Relaxed crystal structures

Mg2V2O7 (P21/c), relaxed in r2SCAN+U:
{"group": "P2_1/c", "cell": {"a": 6.604, "b": 8.391, "c": 9.457, "beta": 100.69}, "sites": [["Mg", "4e", 0.1469, 0.1215, 0.4638], ["Mg", "4e", 0.3076, 0.1105, 0.181], ["V", "4e", 0.193, 0.0201, 0.8142], ["V", "4e", 0.3595, 0.7418, 0.0308], ["O", "4e", 0.0288, 0.0781, 0.2472], ["O", "4e", 0.149, 0.6215, 0.9957], ["O", "4e", 0.1718, 0.131, 0.9599], ["O", "4e", 0.252, 0.1408, 0.6844], ["O", "4e", 0.3226, 0.6277, 0.652], ["O", "4e", 0.3916, 0.6296, 0.3767], ["O", "4e", 0.4294, 0.1307, 0.3989]]}

V6O13 (Cm), relaxed in r2SCAN+U:
{"group": "Cm", "cell": {"a": 11.941, "b": 3.664, "c": 10.135, "beta": 100.85}, "sites": [["V", "2a", 0, 0, 0], ["V", "2a", 0.0543, 0, 0.3633], ["V", "2a", 0.1259, 0, 0.7256], ["V", "2a", 0.7005, 0, 0.9971], ["V", "2a", 0.7586, 0, 0.3594], ["V", "2a", 0.8266, 0, 0.7231], ["O", "2a", 0.027, 0, 0.1654], ["O", "2a", 0.0899, 0, 0.5598], ["O", "2a", 0.161, 0, 0.9519], ["O", "2a", 0.2324, 0, 0.361], ["O", "2a", 0.2936, 0, 0.747], ["O", "2a", 0.5326, 0, 0.9764], ["O", "2a", 0.5918, 0, 0.3624], ["O", "2a", 0.6654, 0, 0.7705], ["O", "2a", 0.7346, 0, 0.1625], ["O", "2a", 0.7993, 0, 0.5585], ["O", "2a", 0.853, 0, 0.9552], ["O", "2a", 0.9137, 0, 0.3613], ["O", "2a", 0.9739, 0, 0.7686]]}
